Relaxed surfaces of Hf5ZnSb3 (P63/mcm)

Miller indices refer to the conventional cell with roughly a = 8.6 Å, c = 5.7 Å. A slab's termination, or an adsorbate's site, needn't be the most stable one. Unless it was free, the lattice is the bulk crystal's, which may come from another functional.

A (10-10) slab (20 Hf, 12 Sb and 4 Zn atoms), relaxed in r2SCAN:
36
Lattice="5.748 0 0 0 8.5571 0 0 0 28.1358" pbc="T T F"
Sb 1.437 2.539 7.376
Sb 4.311 6.018 7.376
Hf 0 0 8.044
Hf 2.874 0 8.044
Hf 4.311 3.091 8.335
Hf 1.437 5.466 8.335
Zn 0 4.279 10.297
Zn 2.874 4.279 10.297
Sb 4.311 0.999 10.405
Hf 1.437 1.975 10.365
Hf 4.311 6.582 10.365
Sb 1.437 7.558 10.405
Hf 4.311 3.163 12.338
Hf 1.437 5.394 12.338
Hf 0 0 12.856
Hf 2.874 0 12.856
Sb 1.437 2.612 13.23
Sb 4.311 5.945 13.23
Sb 4.311 1.666 14.905
Sb 1.437 6.891 14.905
Hf 0 4.279 15.28
Hf 2.874 4.279 15.28
Hf 1.437 1.116 15.798
Hf 4.311 7.442 15.798
Sb 1.437 3.28 17.731
Sb 4.311 5.277 17.731
Zn 0 0 17.839
Zn 2.874 0 17.839
Hf 4.311 2.304 17.771
Hf 1.437 6.253 17.771
Hf 1.437 1.188 19.8
Hf 4.311 7.369 19.8
Hf 0 4.279 20.092
Hf 2.874 4.279 20.092
Sb 4.311 1.739 20.76
Sb 1.437 6.818 20.76

A (0001) slab (40 Hf, 24 Sb and 8 Zn atoms), relaxed in r2SCAN:
72
Lattice="8.5571 0 0 0 14.8213 0 0 0 26.496" pbc="T T F"
Zn 4.255 7.394 7.467
Hf 4.271 2.5 7.702
Hf 0.011 9.858 7.688
Sb 5.198 14.765 8.649
Sb 1.597 2.909 8.656
Sb 6.037 4.517 8.684
Sb 0.927 7.341 8.68
Sb 5.923 10.384 8.67
Sb 1.712 11.973 8.651
Hf 3.211 5.38 9.14
Hf 6.542 7.499 9.134
Hf 3.084 9.357 9.134
Hf 2.238 0.06 9.159
Hf 7.383 1.89 9.158
Hf 7.488 12.878 9.158
Hf 0.007 4.947 10.222
Hf 4.27 12.347 10.212
Hf 4.274 2.466 10.407
Hf 0.002 9.886 10.404
Zn 0.006 0.002 10.491
Zn 4.271 7.408 10.5
Hf 6.235 0.009 11.82
Hf 1.164 1.999 11.835
Sb 6.921 2.892 11.824
Sb 2.593 4.536 11.814
Hf 5.438 5.397 11.814
Hf 1.955 7.409 11.821
Sb 7.598 7.392 11.815
Hf 5.444 9.429 11.8
Sb 2.636 10.302 11.813
Sb 6.872 11.964 11.826
Hf 1.155 12.809 11.827
Sb 3.33 14.787 11.82
Hf 8.553 4.944 13.235
Zn 4.283 7.416 13.232
Hf 4.28 12.348 13.238
Hf 4.283 2.467 13.261
Hf 8.556 9.884 13.258
Zn 8.552 14.816 13.264
Hf 2.323 0.002 14.675
Sb 5.238 0.018 14.681
Hf 7.398 2.014 14.682
Sb 1.686 2.874 14.682
Sb 5.915 4.518 14.672
Hf 3.115 5.411 14.661
Sb 0.949 7.444 14.676
Hf 6.6 7.401 14.676
Hf 3.123 9.423 14.669
Sb 5.964 10.268 14.67
Sb 1.642 11.93 14.683
Hf 7.391 12.803 14.696
Zn 0.008 0.003 15.996
Zn 4.272 7.409 16.005
Hf 0.004 4.945 16.089
Hf 4.276 12.346 16.092
Hf 4.272 2.464 16.274
Hf 0.008 9.885 16.284
Hf 5.452 5.52 17.338
Hf 2.04 7.35 17.337
Hf 5.348 9.354 17.338
Hf 1.067 2.031 17.357
Hf 1.195 12.875 17.362
Hf 6.294 14.733 17.363
Sb 3.351 0.07 17.816
Sb 6.799 2.893 17.812
Sb 2.682 4.502 17.84
Sb 7.637 7.467 17.847
Sb 2.566 10.259 17.845
Sb 6.912 11.848 17.827
Hf 0.008 4.91 18.795
Hf 4.268 12.373 18.808
Zn 0.024 0.017 19.029

A (11-20) slab (30 Hf, 18 Sb and 6 Zn atoms), relaxed in r2SCAN:
54
Lattice="5.748 0 0 0 14.8213 0 0 0 27.5286" pbc="T T F"
Hf 1.437 0 7.886
Sb 4.311 4.624 7.863
Sb 4.311 10.197 7.863
Sb 4.311 0 8.202
Hf 1.437 5.013 8.431
Hf 1.437 9.808 8.431
Zn 0.083 7.411 9.095
Zn 2.791 7.411 9.095
Hf 0.04 2.419 9.527
Hf 2.834 2.419 9.527
Hf 0.04 12.403 9.527
Hf 2.834 12.403 9.527
Sb 1.437 0 10.68
Hf 4.311 5.572 10.678
Hf 4.311 9.249 10.678
Sb 1.437 4.532 11.181
Sb 1.437 10.289 11.181
Hf 4.311 0 11.397
Hf 1.437 7.411 11.611
Sb 4.311 2.909 12.049
Sb 4.311 11.912 12.049
Hf 1.437 2.047 12.727
Hf 1.437 12.775 12.727
Sb 4.311 7.411 12.897
Zn 0 0 13.764
Zn 2.874 0 13.764
Hf 0 4.944 13.764
Hf 2.874 4.944 13.764
Hf 0 9.877 13.764
Hf 2.874 9.877 13.764
Sb 1.437 7.411 14.632
Hf 4.311 2.047 14.802
Hf 4.311 12.775 14.802
Sb 1.437 2.909 15.479
Sb 1.437 11.912 15.479
Hf 4.311 7.411 15.917
Hf 1.437 0 16.131
Sb 4.311 4.532 16.348
Sb 4.311 10.289 16.348
Sb 4.311 0 16.849
Hf 1.437 5.572 16.85
Hf 1.437 9.249 16.85
Hf 2.914 2.419 18.001
Hf 5.708 2.419 18.001
Hf 2.914 12.403 18.001
Hf 5.708 12.403 18.001
Zn 2.957 7.411 18.433
Zn 5.665 7.411 18.433
Hf 4.311 5.013 19.097
Hf 4.311 9.808 19.097
Sb 1.437 0 19.327
Hf 4.311 0 19.642
Sb 1.437 4.624 19.666
Sb 1.437 10.197 19.666

A (11-22) slab (50 Hf, 30 Sb and 10 Zn atoms), relaxed in r2SCAN:
90
Lattice="10.3084 0 0 0 14.8213 0 0 0 25.8435" pbc="T T F"
Sb 6.506 0 7.507
Zn 3.568 0 7.553
Sb 6.124 4.632 7.695
Zn 8.434 7.411 7.68
Sb 6.124 10.189 7.695
Hf 1.648 1.885 7.961
Sb 0.174 4.482 8.046
Sb 0.174 10.339 8.046
Hf 1.648 12.936 7.961
Hf 8.18 2.446 8.197
Hf 3.163 4.754 8.213
Hf 3.163 10.068 8.213
Hf 8.18 12.375 8.197
Sb 9.884 0 8.529
Hf 0.718 7.411 8.474
Hf 5.839 7.411 8.456
Hf 4.878 2.111 8.851
Hf 4.878 12.71 8.851
Sb 3.281 7.411 9.609
Hf 8.248 5.46 9.79
Hf 8.248 9.361 9.79
Hf 7.562 0 10.421
Sb 2.654 2.897 10.44
Sb 2.654 11.924 10.44
Hf 2.133 0 10.469
Hf 9.958 2.451 10.463
Hf 4.819 4.968 10.532
Hf 4.819 9.854 10.532
Hf 9.958 12.37 10.463
Zn 4.862 0 10.611
Sb 7.002 2.901 10.797
Zn 9.903 7.411 10.76
Sb 7.002 11.921 10.797
Hf 1.497 5.498 10.997
Hf 1.497 9.323 10.997
Sb 6.566 7.411 11.234
Sb 9.967 0 12.221
Hf 4.669 2.027 12.41
Hf 4.669 12.795 12.41
Sb 9.41 4.607 12.556
Hf 3.973 7.411 12.587
Sb 9.41 10.214 12.556
Zn 6.41 0 12.922
Hf 1.256 2.486 12.922
Hf 6.41 4.934 12.922
Zn 1.256 7.411 12.922
Hf 6.41 9.887 12.922
Hf 1.256 12.335 12.922
Sb 3.411 4.607 13.288
Hf 8.847 7.411 13.256
Sb 3.411 10.214 13.288
Hf 8.151 2.027 13.434
Hf 8.151 12.795 13.434
Sb 2.854 0 13.623
Sb 6.255 7.411 14.609
Hf 1.015 5.498 14.846
Hf 1.015 9.323 14.846
Sb 5.818 2.901 15.046
Sb 5.818 11.921 15.046
Zn 2.917 7.411 15.084
Zn 7.958 0 15.233
Hf 8.001 4.968 15.311
Hf 8.001 9.854 15.311
Hf 0.379 0 15.374
Hf 5.258 0 15.423
Hf 2.863 2.451 15.381
Sb 10.167 2.897 15.404
Sb 10.167 11.924 15.404
Hf 2.863 12.37 15.381
Hf 4.572 5.46 16.053
Hf 4.572 9.361 16.053
Sb 9.54 7.411 16.235
Hf 7.943 2.111 16.993
Hf 7.943 12.71 16.993
Sb 2.936 0 17.314
Hf 1.794 7.411 17.369
Hf 6.981 7.411 17.388
Hf 4.641 2.446 17.646
Hf 9.658 4.754 17.631
Hf 9.658 10.068 17.631
Hf 4.641 12.375 17.646
Sb 2.338 4.482 17.798
Sb 2.338 10.339 17.798
Hf 0.864 1.885 17.883
Hf 0.864 12.936 17.883
Sb 6.697 4.632 18.148
Sb 6.697 10.189 18.148
Zn 4.387 7.411 18.164
Sb 6.315 0 18.337
Zn 9.252 0 18.291
